Relaxed point defects in CuSiGeP3 (Cc)

Each is one defect in a periodic cell, named by the atoms that it adds and removes. Nearby atoms may have rearranged, and its site needn't be the most stable one. Unless it was free, the lattice is the bulk crystal's, which may come from another functional.

P in place of one Cu atom (Cu7Ge8P25Si8, charge +4), relaxed in r2SCAN:
48
Lattice="-5.3089 5.6234 6.1095 -5.3089 -5.6234 6.1095 7.5824 5.6234 6.1134" pbc="T T T"
Cu -1.018 -0.908 3.016
Ge -1.051 2.722 3.153
P 1.189 2.821 3.792
P -2.113 0.842 3.869
Ge -2.084 -2.673 6.056
Si -5.143 -0.878 6.075
Cu -2.044 0.948 6.119
Ge -5.264 2.757 6.06
Si -1.989 4.627 6.073
Si 4.389 4.734 6.116
Ge 1.094 2.868 6.161
P -3.061 2.798 6.828
P 3.379 2.796 6.829
P -3.118 -0.838 6.934
P 0.074 0.886 6.938
P 6.539 4.74 6.906
P 0.052 4.783 6.93
Cu -3.15 -0.948 9.168
Si -6.239 0.899 9.17
Si 0.086 0.914 9.226
Ge -3.175 2.782 9.195
Ge 3.347 2.883 9.186
Cu 0.082 4.667 9.169
Si 3.407 6.546 9.183
Ge 0.031 8.405 9.182
Si -3.093 6.548 9.261
P -7.297 2.816 9.813
P 2.303 8.416 9.843
P -7.437 -0.902 9.908
P 2.282 0.86 9.901
P -0.918 2.827 9.887
P 2.192 4.766 9.934
P -0.991 6.482 9.908
P -1.045 -0.903 9.962
P -4.183 0.866 9.963
P -4.237 4.73 9.972
P 2.269 0.93 12.121
Cu -4.206 0.947 12.212
Ge -1.061 2.795 12.226
Cu -0.985 6.547 12.174
Si -4.082 4.694 12.264
P -5.177 2.81 12.938
P 1.271 2.824 12.93
P -8.477 0.902 12.971
P -2.098 0.866 13.022
P -1.999 4.752 13.044
P 1.125 6.484 12.994
Cu -1.987 4.662 15.302

P in place of one Cu atom (Cu7Ge8P25Si8, charge +2), loosely relaxed in r2SCAN:
48
Lattice="-5.3089 5.6234 6.1095 -5.3089 -5.6234 6.1095 7.5824 5.6234 6.1134" pbc="T T T"
Cu -1.036 -0.92 2.997
Ge -1.063 2.721 3.109
P 1.204 2.769 3.76
P -2.129 0.841 3.852
Si -5.157 -0.901 6.093
Cu -2.137 0.935 6.089
Ge -5.263 2.827 6.083
Ge 1.116 2.809 6.14
Si -1.892 4.672 6.135
Si 4.359 4.717 6.101
P -3.05 2.834 6.809
P 3.39 2.79 6.846
P -3.121 -0.906 6.907
P -0.023 0.876 6.872
P 0.145 4.725 6.923
P 6.449 4.785 6.861
Cu -3.163 -0.973 9.149
Si -6.222 0.898 9.194
Si 0.023 0.923 9.153
Ge -3.206 2.796 9.17
Ge 3.322 2.846 9.205
Cu 0.091 4.667 9.172
Si -2.948 6.524 9.236
Si 3.398 6.547 9.179
Ge 0.061 8.391 9.184
P -7.427 -0.891 9.948
P -1.056 -0.918 9.94
P 2.14 0.87 9.853
P -7.304 2.798 9.857
P -0.961 2.835 9.867
P -4.23 4.763 9.945
P 2.201 4.759 9.947
P 2.322 8.432 9.856
P -4.163 0.859 9.966
P -0.9 6.487 10.039
P 2.095 0.986 12.056
Cu -4.186 0.943 12.208
Ge -7.344 2.846 12.236
Ge -1.133 2.845 12.214
Si -4.106 4.725 12.249
Cu -0.895 6.567 12.273
P -5.124 2.829 12.932
P 1.123 2.86 12.885
P -2.102 0.872 13.017
P -2.033 4.797 13.044
P 1.204 6.504 13.033
P -8.198 0.854 13.097
Cu -1.993 4.701 15.315

P in place of one Cu atom (Cu7Ge8P25Si8, charge +1, atomic moments summing to 0.5 μB), loosely relaxed in r2SCAN:
48
Lattice="-5.3089 5.6234 6.1095 -5.3089 -5.6234 6.1095 7.5824 5.6234 6.1134" pbc="T T T"
Cu -1.042 -0.938 3.006
Ge -1.085 2.717 3.07
P 1.189 2.74 3.742
P -2.129 0.836 3.846
Si -5.182 -0.872 6.098
Cu -2.15 0.912 6.087
Ge 1.134 2.78 6.122
Si -1.898 4.621 6.14
Si 4.444 4.714 6.131
P -3.081 2.802 6.817
P 3.41 2.809 6.815
P -3.137 -0.924 6.911
P -0.034 0.869 6.877
P 0.147 4.69 6.905
P 6.528 4.826 6.855
P -2.912 6.392 7.017
Cu -3.168 -0.986 9.16
Si -6.241 0.894 9.199
Si 0.039 0.9 9.165
Ge -3.204 2.776 9.181
Ge 3.32 2.863 9.159
Cu 0.083 4.653 9.159
Si 3.391 6.547 9.178
Ge 0.055 8.394 9.19
Si -2.968 6.477 9.259
P 2.167 0.933 9.826
P -7.436 -0.911 9.947
P -7.322 2.786 9.861
P -0.958 2.815 9.876
P 2.196 4.764 9.943
P 2.312 8.429 9.869
P -1.056 -0.919 9.964
P -4.181 0.847 9.969
P -4.245 4.73 9.981
P -0.903 6.478 10.03
P 2.418 1.372 11.964
Cu -4.194 0.928 12.209
Ge -7.407 2.796 12.238
Ge -1.152 2.838 12.236
Ge 2.269 8.485 12.219
Si -4.125 4.706 12.275
Cu -0.896 6.556 12.267
P -5.163 2.806 12.937
P 1.099 2.957 12.87
P -2.103 0.847 13.014
P 1.204 6.52 13.038
P -2.05 4.799 13.054
Cu -2.014 4.709 15.324

Cu in place of one P atom (Cu9Ge8P23Si8, charge -2), loosely relaxed in r2SCAN:
48
Lattice="-5.3089 5.6234 6.1095 -5.3089 -5.6234 6.1095 7.5824 5.6234 6.1134" pbc="T T T"
Cu -1.093 -0.846 3.083
P 1.188 2.778 3.746
P -2.176 1.031 3.851
Cu -1.886 0.631 5.974
Ge -2.19 -2.834 6.109
Si -5.254 -0.87 6.13
Ge -5.193 2.799 6.095
Ge 1.092 2.893 6.119
Si -1.955 4.639 6.091
Si 4.458 4.715 6.134
Cu -2.981 2.766 6.58
P 3.349 2.835 6.793
P -3.176 -0.906 6.901
P 0.105 0.881 6.888
P 6.516 4.7 6.9
P 0.128 4.835 6.873
Ge -3.062 2.637 8.884
Si -6.239 0.969 9.098
Cu 0.08 4.662 9.13
Si -3.072 6.489 9.132
Ge -6.389 -2.703 9.178
Cu -3.175 -0.931 9.169
Si 0.194 0.933 9.202
Ge 3.273 2.804 9.167
Si 3.328 6.605 9.179
P -7.361 2.836 9.847
P 2.222 8.469 9.829
P -1.025 -0.862 9.941
P -7.437 -0.743 9.923
P -0.913 2.785 9.89
P -4.188 4.641 9.855
P -0.993 6.499 9.9
P -4.202 0.924 9.952
P 2.271 0.874 9.958
P 2.2 4.767 9.95
Cu 2.264 0.922 12.223
Cu -4.149 1.014 12.19
Ge -0.933 2.826 12.237
Si -4.064 4.679 12.152
Cu -1.019 6.569 12.16
P -5.224 2.848 12.858
P 1.318 2.829 12.935
P 1.107 6.554 12.94
P -8.479 0.795 12.958
P -2.039 0.896 12.997
P -2.016 4.728 12.972
Ge -5.3 2.802 15.211
Cu -1.994 4.701 15.228

Cu in place of one P atom (Cu9Ge8P23Si8, charge -4), loosely relaxed in r2SCAN:
48
Lattice="-5.3089 5.6234 6.1095 -5.3089 -5.6234 6.1095 7.5824 5.6234 6.1134" pbc="T T T"
Cu -1.045 -1.048 3.04
P -2.06 0.906 3.57
P 1.266 2.788 3.665
Cu -1.642 0.973 5.709
Cu -5.239 -4.731 6.103
Ge 1.18 2.877 6.087
Si 4.45 4.744 6.14
Si -5.15 -0.683 6.174
Ge -5.287 2.787 6.164
Si -2.014 4.223 6.185
Ge -2.48 -2.658 6.369
Cu -3.149 2.396 6.824
P 3.39 2.86 6.819
P -3.128 -0.14 6.898
P 0.199 0.89 6.89
P 0.074 4.702 6.895
P 6.521 4.719 6.869
P -3.088 6.186 6.853
Ge -6.311 -2.762 9.098
Cu -3.169 -0.834 9.103
Ge -3.176 2.715 9.081
Si -3.068 6.41 9.096
Si 3.379 6.61 9.147
Ge 0.007 8.405 9.143
Si -6.324 0.925 9.233
Si 0.19 0.948 9.2
Ge 3.289 2.812 9.203
Cu 0.114 4.652 9.172
P 2.272 0.868 9.945
P -0.91 2.786 9.92
P -1.009 6.475 9.938
P 2.228 8.423 9.874
P -7.429 -0.913 9.992
P -1.028 -0.848 9.952
P -7.415 2.783 9.988
P -4.225 4.663 9.998
P 2.244 4.81 9.976
P -4.275 0.904 10.072
Ge -0.842 2.837 12.245
Cu -1.066 6.543 12.198
Cu -4.28 1.007 12.313
Si -4.073 4.639 12.264
P -5.351 2.886 12.934
P 1.495 2.897 12.872
P -2.075 0.933 12.989
P -1.998 4.677 13.014
P 1.013 6.541 13.032
Cu -1.98 4.642 15.286

Cu in place of one P atom (Cu9Ge8P23Si8, charge -1, atomic moments summing to 0.6 μB), loosely relaxed in r2SCAN:
48
Lattice="-5.3089 5.6234 6.1095 -5.3089 -5.6234 6.1095 7.5824 5.6234 6.1134" pbc="T T T"
Cu -1.102 -0.851 3.111
P 1.181 2.787 3.732
P -2.175 1.037 3.823
Cu -1.856 0.544 5.904
Ge -2.19 -2.851 6.12
Si -5.258 -0.877 6.118
Ge -5.205 2.767 6.139
Ge 1.114 2.89 6.103
Si -1.95 4.605 6.123
Si 4.473 4.712 6.129
Cu -2.95 2.671 6.587
P 3.359 2.839 6.795
P 0.149 4.842 6.83
P -3.179 -0.904 6.908
P 0.095 0.896 6.876
P 6.531 4.697 6.919
Ge -3.107 2.699 8.937
Ge -6.389 -2.709 9.147
Si -6.279 0.957 9.134
Cu 0.098 4.7 9.101
Si -3.074 6.499 9.139
Cu -3.168 -0.921 9.171
Si 0.187 0.946 9.187
Ge 3.266 2.816 9.167
Si 3.329 6.63 9.161
P -0.906 2.82 9.845
P 2.236 8.484 9.848
P -1.022 -0.851 9.936
P -7.462 -0.786 9.936
P -4.21 0.912 9.938
P 2.261 0.889 9.95
P -7.376 2.835 9.864
P -4.214 4.677 9.881
P 2.208 4.79 9.932
P -0.99 6.501 9.909
Cu 2.265 0.906 12.218
Cu -4.122 1.032 12.184
Ge -0.942 2.858 12.208
Si -4.074 4.68 12.179
Cu -1.021 6.571 12.168
P -5.217 2.842 12.878
P 1.311 2.824 12.906
P -8.483 0.777 12.97
P -2.013 0.911 12.972
P -2.017 4.741 12.984
P 1.095 6.527 12.959
Ge -5.291 2.807 15.245
Cu -1.998 4.701 15.238

Cu in place of one P atom (Cu9Ge8P23Si8, charge -3, atomic moments summing to 0.6 μB), loosely relaxed in r2SCAN:
48
Lattice="-5.3089 5.6234 6.1095 -5.3089 -5.6234 6.1095 7.5824 5.6234 6.1134" pbc="T T T"
Cu -1.059 -0.981 3.056
P -2.082 0.956 3.634
P 1.254 2.779 3.678
Cu -1.631 0.814 5.745
Cu -5.265 -4.715 6.103
Ge 1.161 2.874 6.085
Si 4.454 4.744 6.15
Si -5.187 -0.692 6.169
Ge -5.271 2.782 6.159
Si -2.048 4.313 6.208
Ge -2.417 -2.666 6.327
Cu -3.105 2.368 6.766
P 3.373 2.865 6.811
P -3.156 -0.238 6.926
P 0.219 0.87 6.894
P 0.065 4.708 6.893
P 6.524 4.726 6.88
P -3.121 6.241 6.859
Ge -3.13 2.674 9.05
Ge -6.318 -2.729 9.113
Cu -3.173 -0.85 9.143
Si -3.069 6.417 9.103
Si -6.319 0.944 9.219
Si 0.204 0.936 9.21
Ge 3.295 2.822 9.196
Cu 0.102 4.657 9.166
Si 3.359 6.614 9.166
P 2.285 0.88 9.95
P -0.9 2.783 9.922
P -1.006 6.481 9.934
P 2.22 8.442 9.872
P -7.443 -0.882 9.995
P -1.02 -0.853 9.957
P -7.401 2.809 9.971
P -4.206 4.636 9.958
P 2.229 4.805 9.975
P -4.266 0.911 10.064
Si -4.056 4.613 12.24
Cu -1.073 6.554 12.191
Cu -4.258 0.99 12.3
Ge -0.852 2.829 12.256
P -5.324 2.865 12.919
P 1.469 2.899 12.892
P -2.066 0.928 12.997
P -1.992 4.683 13.006
P 1.003 6.555 13.023
Ge -5.303 2.786 15.242
Cu -1.984 4.655 15.274

Cu in place of one Si atom (Cu9Ge8P24Si7, charge -3), relaxed in r2SCAN:
48
Lattice="-5.3089 5.6234 6.1095 -5.3089 -5.6234 6.1095 7.5824 5.6234 6.1134" pbc="T T T"
Ge -1.126 2.745 2.991
Cu -1.048 -0.952 3.05
P 1.155 2.796 3.733
P -2.133 0.86 3.867
Cu -5.258 -0.901 6.128
Cu -2.064 0.934 6.133
Ge 1.094 2.84 6.099
Si -2.034 4.706 6.105
Si 4.486 4.71 6.144
Ge -2.118 -2.672 6.185
P -3.096 2.81 6.808
P 3.357 2.837 6.782
P -3.171 -0.852 6.931
P 0.063 0.868 6.9
P 0.035 4.741 6.875
P 6.563 4.774 6.895
Si -6.305 0.95 9.137
Cu 0.097 4.66 9.131
Cu -3.098 -0.96 9.185
Si 0.207 0.916 9.189
Ge -3.156 2.772 9.174
Ge 3.263 2.867 9.165
Si 3.37 6.46 9.184
Si -3.037 6.552 9.162
Ge 0.082 8.4 9.184
P -7.461 -0.886 9.931
P -4.216 0.866 9.929
P 2.284 0.901 9.936
P -7.364 2.8 9.904
P -0.893 2.788 9.878
P -4.219 4.747 9.95
P -0.966 6.481 9.943
P 2.325 8.378 9.901
P -0.977 -0.879 9.974
P 2.206 4.742 9.985
Cu -4.182 0.919 12.19
Cu 2.27 0.978 12.204
Si -4.05 4.693 12.244
Cu -0.966 6.587 12.208
Ge -0.924 2.79 12.272
Ge 2.173 8.395 12.299
P -5.129 2.812 12.922
P 1.299 2.868 12.909
P -8.49 0.912 12.985
P -2.061 0.86 12.994
P -1.983 4.731 12.993
P 1.154 6.462 13.017
Cu -2.02 4.649 15.262

Cu in place of one Si atom (Cu9Ge8P24Si7, charge -2, atomic moments summing to 0.7 μB), relaxed in r2SCAN:
48
Lattice="-5.3089 5.6234 6.1095 -5.3089 -5.6234 6.1095 7.5824 5.6234 6.1134" pbc="T T T"
Cu -1.051 -0.95 3.04
Ge -1.118 2.75 3.002
P 1.161 2.796 3.732
P -2.119 0.859 3.865
Cu -5.289 -0.901 6.128
Cu -2.061 0.925 6.13
Ge 1.103 2.85 6.104
Si -2.03 4.703 6.124
Si 4.463 4.708 6.136
Ge -2.118 -2.689 6.171
P -3.097 2.805 6.813
P 3.361 2.828 6.784
P -3.182 -0.842 6.892
P 0.064 0.882 6.89
P 0.052 4.748 6.89
P 6.546 4.775 6.883
Cu 0.112 4.66 9.146
Cu -3.118 -0.948 9.161
Si -6.312 0.948 9.153
Si 0.207 0.922 9.184
Ge -3.157 2.775 9.179
Ge 3.265 2.852 9.164
Si -3.033 6.547 9.17
Si 3.377 6.472 9.187
Ge 0.09 8.397 9.181
P -7.455 -0.889 9.944
P -0.989 -0.88 9.942
P -4.215 0.864 9.93
P 2.285 0.89 9.943
P -7.366 2.808 9.897
P -0.894 2.79 9.879
P -4.224 4.746 9.949
P -0.952 6.479 9.944
P 2.331 8.389 9.903
P 2.23 4.738 9.986
Cu -4.184 0.92 12.193
Cu 2.271 0.968 12.209
Si -4.058 4.696 12.247
Cu -0.967 6.576 12.208
Ge -0.928 2.797 12.272
Ge 2.173 8.398 12.301
P -5.137 2.813 12.92
P 1.294 2.852 12.917
P -8.49 0.907 12.99
P -2.063 0.868 12.994
P -1.982 4.736 12.997
P 1.154 6.464 13.027
Cu -2.011 4.655 15.266

Cu in place of one Ge atom (Cu9Ge7P24Si8, charge -3), relaxed in r2SCAN:
48
Lattice="-5.3089 5.6234 6.1095 -5.3089 -5.6234 6.1095 7.5824 5.6234 6.1134" pbc="T T T"
Cu -1.044 -0.952 3.053
Ge -1.001 2.786 3.063
P -2.103 0.893 3.835
P 1.18 2.785 3.848
Ge -2.109 -2.802 6.139
Si -5.205 -0.928 6.111
Cu -2.094 0.953 6.108
Ge -5.327 2.849 6.142
Cu 1.134 2.785 6.104
Si 4.443 4.627 6.179
Si -1.906 4.74 6.158
P 3.288 2.821 6.795
P -3.065 2.853 6.806
P -3.139 -0.874 6.88
P 0.064 0.959 6.883
P 0.125 4.651 6.854
P 6.538 4.774 6.898
Cu -3.135 -0.978 9.145
Si 0.175 0.9 9.121
Ge 3.303 2.789 9.106
Cu 0.061 4.7 9.129
Si -6.247 0.902 9.192
Ge -3.172 2.805 9.183
Si 3.405 6.538 9.18
Si -3.083 6.607 9.182
Ge 0.035 8.415 9.185
P 2.253 0.893 9.932
P -7.34 2.783 9.881
P -0.897 2.799 9.857
P 2.205 4.74 9.94
P 2.313 8.418 9.877
P -7.433 -0.893 9.956
P -1.011 -0.87 9.982
P -4.169 0.857 9.957
P -4.227 4.774 9.978
P -0.997 6.508 9.961
Cu -4.2 0.924 12.221
Cu 2.272 0.974 12.195
Ge -1.014 2.829 12.226
Cu -0.932 6.586 12.231
Si -4.14 4.766 12.296
P -5.15 2.813 12.927
P 1.253 2.838 12.91
P -8.501 0.867 12.995
P -2.06 0.85 13.002
P -2.023 4.761 13.003
P 1.195 6.492 13.011
Cu -1.987 4.672 15.272

Cu in place of one Ge atom (Cu9Ge7P24Si8, charge -2, atomic moments summing to 0.7 μB), relaxed in r2SCAN:
48
Lattice="-5.3089 5.6234 6.1095 -5.3089 -5.6234 6.1095 7.5824 5.6234 6.1134" pbc="T T T"
Cu -1.043 -0.953 3.049
Ge -1.012 2.784 3.083
P -2.099 0.88 3.842
P 1.174 2.811 3.864
Ge -2.109 -2.8 6.14
Si -5.214 -0.939 6.119
Cu -2.094 0.948 6.11
Ge -5.333 2.848 6.141
Cu 1.129 2.809 6.128
Si 4.448 4.633 6.168
Si -1.95 4.739 6.181
P -3.077 2.836 6.82
P 3.298 2.819 6.774
P 0.117 4.672 6.827
P -3.142 -0.87 6.88
P 0.064 0.964 6.876
P 6.542 4.776 6.896
Cu -3.134 -0.976 9.141
Si 0.176 0.9 9.12
Ge 3.309 2.769 9.095
Cu 0.083 4.699 9.125
Si -6.257 0.899 9.198
Ge -3.175 2.805 9.196
Si 3.41 6.536 9.176
Si -3.091 6.611 9.205
Ge 0.051 8.418 9.179
P -0.896 2.797 9.846
P 2.254 0.887 9.932
P -7.342 2.786 9.877
P 2.226 4.725 9.924
P -0.982 6.501 9.938
P 2.321 8.414 9.875
P -7.438 -0.895 9.969
P -1.007 -0.872 9.968
P -4.171 0.847 9.956
P -4.231 4.773 9.982
Cu -4.2 0.926 12.221
Cu 2.271 0.972 12.192
Ge -1.006 2.839 12.229
Cu -0.929 6.575 12.215
Si -4.138 4.771 12.297
P -5.149 2.819 12.92
P 1.254 2.827 12.921
P -8.517 0.885 13.014
P -2.052 0.857 12.992
P -2.016 4.768 13.007
P 1.195 6.49 13.005
Cu -1.986 4.673 15.276

Si in place of one Cu atom (Cu7Ge8P24Si9, charge +3), loosely relaxed in r2SCAN:
48
Lattice="-5.3089 5.6234 6.1095 -5.3089 -5.6234 6.1095 7.5824 5.6234 6.1134" pbc="T T T"
Cu -1.028 -0.926 3.029
Ge -1.061 2.74 3.137
P 1.187 2.812 3.784
P -2.107 0.845 3.862
Ge -2.093 -2.698 6.077
Si -5.164 -0.88 6.092
Cu -2.057 0.951 6.114
Si -1.984 4.645 6.086
Si 4.394 4.721 6.118
Ge 1.095 2.857 6.155
P -3.068 2.806 6.821
P 3.373 2.801 6.828
P -3.126 -0.842 6.926
P 0.06 0.88 6.921
P 6.525 4.721 6.9
P 0.063 4.772 6.922
Cu -3.148 -0.951 9.165
Si -6.241 0.904 9.179
Si 0.11 0.912 9.208
Ge -3.173 2.781 9.188
Ge 3.33 2.873 9.184
Cu 0.08 4.67 9.166
Si -3.075 6.544 9.241
Si 3.409 6.549 9.184
Ge 0.037 8.403 9.183
P -7.313 2.808 9.835
P 2.307 8.422 9.847
P -7.443 -0.894 9.921
P 2.277 0.875 9.896
P -0.914 2.817 9.878
P 2.194 4.77 9.942
P -0.984 6.486 9.934
P -1.037 -0.898 9.957
P -4.181 0.866 9.963
P -4.237 4.733 9.96
Si 2.273 0.921 12.144
Cu -4.201 0.948 12.212
Ge -1.047 2.806 12.222
Cu -0.971 6.554 12.193
Ge 2.296 8.394 12.185
Si -4.082 4.694 12.253
P -5.176 2.814 12.936
P 1.262 2.844 12.936
P -8.461 0.895 12.983
P -2.088 0.869 13.016
P -2.001 4.747 13.028
P 1.142 6.492 13.004
Cu -1.985 4.661 15.283

Ge in place of one Cu atom (Cu7Ge9P24Si8, charge +3), loosely relaxed in r2SCAN:
48
Lattice="-5.3089 5.6234 6.1095 -5.3089 -5.6234 6.1095 7.5824 5.6234 6.1134" pbc="T T T"
Cu -1.026 -0.937 3.059
Ge -1.065 2.749 3.142
P 1.188 2.813 3.783
P -2.107 0.847 3.858
Ge -2.089 -2.7 6.086
Si -5.163 -0.872 6.092
Cu -2.067 0.955 6.109
Si -1.975 4.648 6.095
Si 4.389 4.714 6.114
Ge 1.094 2.851 6.152
P -3.071 2.811 6.823
P 3.367 2.8 6.823
P -3.126 -0.841 6.927
P 0.049 0.88 6.908
P 6.496 4.667 6.94
P 0.073 4.769 6.92
Cu -3.147 -0.95 9.166
Si -6.241 0.904 9.182
Si 0.103 0.915 9.191
Ge -3.173 2.781 9.187
Ge 3.326 2.874 9.177
Cu 0.083 4.671 9.164
Si -3.064 6.545 9.25
Si 3.41 6.549 9.179
Ge 0.039 8.404 9.18
P 2.274 0.864 9.833
P -7.322 2.799 9.847
P 2.308 8.42 9.847
P -7.448 -0.889 9.931
P -0.912 2.818 9.871
P 2.195 4.771 9.941
P -0.971 6.487 9.942
P -1.034 -0.896 9.954
P -4.181 0.867 9.963
P -4.23 4.734 9.963
Ge 2.262 0.914 12.146
Cu -4.196 0.949 12.211
Ge -1.051 2.814 12.214
Cu -0.965 6.558 12.197
Ge 2.293 8.39 12.185
Si -4.085 4.697 12.252
P -5.171 2.816 12.933
P -8.419 0.895 13.011
P -2.083 0.871 13.011
P 1.238 2.896 12.952
P -2.004 4.751 13.016
P 1.146 6.492 13.006
Cu -1.98 4.649 15.267

Ge in place of one Cu atom (Cu7Ge9P24Si8, charge +1), loosely relaxed in r2SCAN:
48
Lattice="-5.3089 5.6234 6.1095 -5.3089 -5.6234 6.1095 7.5824 5.6234 6.1134" pbc="T T T"
Cu -1.038 -0.933 3.062
Ge -1.072 2.762 3.122
P -2.131 0.857 3.836
P 1.176 2.789 3.788
Ge -2.041 -2.724 6.114
Si -5.174 -0.896 6.104
Cu -2.158 0.956 6.07
Si -1.925 4.677 6.133
Si 4.387 4.706 6.101
Ge 1.081 2.806 6.164
P -3.084 2.844 6.804
P 3.383 2.805 6.817
P -3.136 -0.872 6.912
P -0.051 0.854 6.852
P 0.101 4.747 6.929
P 6.408 4.654 6.936
Si 0.084 0.915 9.139
Cu -3.161 -0.972 9.155
Si -6.234 0.905 9.189
Ge -3.179 2.804 9.167
Ge 3.319 2.852 9.156
Cu 0.089 4.672 9.179
Si 3.39 6.549 9.165
Ge 0.059 8.399 9.187
Si -2.991 6.546 9.267
P 2.205 0.88 9.754
P -1.043 -0.898 9.936
P -7.328 2.795 9.859
P -0.926 2.807 9.858
P 2.206 4.76 9.946
P 2.323 8.431 9.864
P -7.441 -0.875 9.959
P -4.169 0.873 9.956
P -4.234 4.756 9.959
P -0.924 6.491 10.011
Ge 2.29 0.91 12.145
Cu -4.194 0.941 12.206
Ge -1.064 2.808 12.201
Cu -0.908 6.565 12.249
Ge 2.276 8.421 12.211
Si -4.102 4.711 12.255
P -5.14 2.82 12.935
P -2.1 0.865 12.997
P 1.156 2.94 12.955
P -2.008 4.76 13.007
P 1.192 6.485 13.023
P -8.232 0.904 13.095
Cu -1.969 4.663 15.268

Ge in place of one Cu atom (Cu7Ge9P24Si8, charge +2, atomic moments summing to 0.4 μB), relaxed in r2SCAN:
48
Lattice="-5.3089 5.6234 6.1095 -5.3089 -5.6234 6.1095 7.5824 5.6234 6.1134" pbc="T T T"
Cu -1.033 -0.934 3.058
Ge -1.07 2.754 3.129
P -2.118 0.852 3.849
P 1.179 2.797 3.785
Ge -2.063 -2.715 6.102
Si -5.17 -0.883 6.098
Cu -2.111 0.951 6.093
Si -1.943 4.66 6.114
Si 4.384 4.71 6.107
Ge 1.088 2.829 6.159
P -3.075 2.826 6.81
P 3.374 2.806 6.824
P -3.133 -0.861 6.918
P 0.001 0.868 6.883
P 6.441 4.659 6.936
P 0.091 4.758 6.925
Cu -3.157 -0.966 9.159
Si -6.235 0.902 9.183
Si 0.097 0.914 9.169
Ge -3.175 2.792 9.175
Ge 3.329 2.862 9.171
Cu 0.087 4.67 9.172
Si 3.401 6.55 9.174
Ge 0.05 8.403 9.18
Si -3.026 6.545 9.253
P 2.243 0.874 9.805
P -7.442 -0.884 9.946
P -1.041 -0.897 9.944
P -7.317 2.797 9.855
P -0.918 2.812 9.867
P 2.203 4.765 9.944
P 2.316 8.429 9.856
P -4.172 0.868 9.958
P -4.231 4.746 9.958
P -0.947 6.491 9.972
Cu -4.194 0.945 12.207
Ge 2.267 0.913 12.156
Ge -1.063 2.813 12.21
Cu -0.943 6.566 12.219
Ge 2.285 8.407 12.2
Si -4.093 4.707 12.252
P -5.152 2.82 12.93
P 1.188 2.922 12.948
P -8.324 0.895 13.044
P -2.093 0.868 13.007
P -2.008 4.758 13.013
P 1.165 6.49 13.011
Cu -1.973 4.659 15.269

Ge in place of one P atom (Cu16Ge17P47Si16, charge -1), relaxed in r2SCAN:
96
Lattice="12.8913 0 0.0039 -4.1721 0 12.2209 6.4456 -11.2469 0.0019" pbc="T T T"
Ge 9.633 -8.445 0.016
Ge 16.081 -8.425 0.022
Si 6.543 -6.519 0.034
Si 13.006 -6.542 0.044
Ge 6.422 -2.806 0.005
Ge 12.846 -2.79 0.014
Si 3.309 -0.911 0.032
Si 9.785 -0.888 0.011
Ge 8.749 -2.894 0.644
P 5.462 -8.4 0.699
P 11.907 -8.417 0.701
P 2.228 -2.79 0.694
P 8.556 -10.379 0.792
P 15.011 -10.37 0.785
P 8.631 -6.534 0.793
P 15.081 -6.514 0.797
P 11.806 -4.761 0.795
P 5.314 -4.746 0.784
P 5.382 -0.9 0.778
P 11.872 -0.85 0.782
Cu 8.615 -6.564 3.047
Cu 15.072 -6.573 3.049
Ge 8.582 -2.811 3.046
Cu 11.841 -0.951 3.037
Cu 5.399 -0.947 3.037
Si 8.721 -10.337 3.081
Si 15.161 -10.343 3.082
Ge 5.36 -8.441 3.063
Ge 11.804 -8.435 3.061
Si 5.512 -4.706 3.074
Si 11.938 -4.699 3.092
Ge 2.141 -2.815 3.055
P 7.633 -8.461 3.748
P 14.077 -8.459 3.75
P 10.802 -10.355 3.847
P 17.244 -10.358 3.848
P 4.298 -6.485 3.843
P 14.027 -4.732 3.843
P 4.411 -2.833 3.75
P 10.841 -2.832 3.773
P 1.063 -0.869 3.846
P 10.731 -6.487 3.851
P 7.577 -4.723 3.87
P 7.509 -0.87 3.869
Cu 4.355 -10.295 6.097
Cu 10.799 -10.299 6.098
Ge 7.541 -8.436 6.109
Ge 13.992 -8.424 6.11
Si 4.46 -6.536 6.133
Si 10.896 -6.532 6.142
Cu 1.13 -4.676 6.091
Cu 7.573 -4.676 6.114
Ge 4.322 -2.808 6.113
Ge 10.769 -2.803 6.118
Si 1.23 -0.917 6.137
Si 7.676 -0.897 6.141
P 3.369 -8.404 6.81
P 9.811 -8.41 6.811
P 0.139 -2.791 6.807
P 6.591 -2.78 6.809
P 6.47 -10.378 6.902
P 12.916 -10.36 6.902
P 6.538 -6.525 6.902
P 12.98 -6.513 6.903
P 3.244 -4.754 6.894
P 9.69 -4.748 6.909
P 3.312 -0.892 6.899
P 9.759 -0.887 6.905
Cu 6.554 -6.596 9.146
Si 6.634 -10.341 9.195
Si 13.087 -10.313 9.182
Ge 3.284 -8.432 9.173
Ge 9.728 -8.438 9.174
Cu 12.982 -6.565 9.156
Si 3.402 -4.696 9.186
Si 9.852 -4.712 9.201
Ge 0.054 -2.815 9.161
Ge 6.497 -2.801 9.17
Cu 3.317 -0.945 9.152
Cu 9.755 -0.946 9.155
P 5.553 -8.467 9.874
P 11.995 -8.449 9.876
P 5.499 -4.745 9.901
P 2.301 -2.826 9.863
P 8.766 -2.834 9.871
P 5.441 -0.834 9.943
P 8.716 -10.354 9.957
P 15.166 -10.345 9.953
P 2.207 -6.485 9.957
P 8.656 -6.499 9.97
P 11.935 -4.728 9.954
P -1.023 -0.872 9.957
Cu 5.592 -4.832 12.131
Cu 2.293 -10.267 12.196
Cu 8.718 -10.308 12.21
Cu -0.968 -4.676 12.199
